Relaxed crystal structures

TiOSe (P213), relaxed in r2SCAN:
{"group": "P2_13", "cell": {"a": 5.553}, "sites": [["Ti", "4a", 0.078, 0.078, 0.078], ["O", "4a", 0.6489, 0.6489, 0.6489], ["Se", "4a", 0.3378, 0.3378, 0.3378]]}

TiOS (P213), relaxed in r2SCAN:
{"group": "P2_13", "cell": {"a": 5.413}, "sites": [["Ti", "4a", 0.0728, 0.0728, 0.0728], ["O", "4a", 0.6531, 0.6531, 0.6531], ["S", "4a", 0.3301, 0.3301, 0.3301]]}
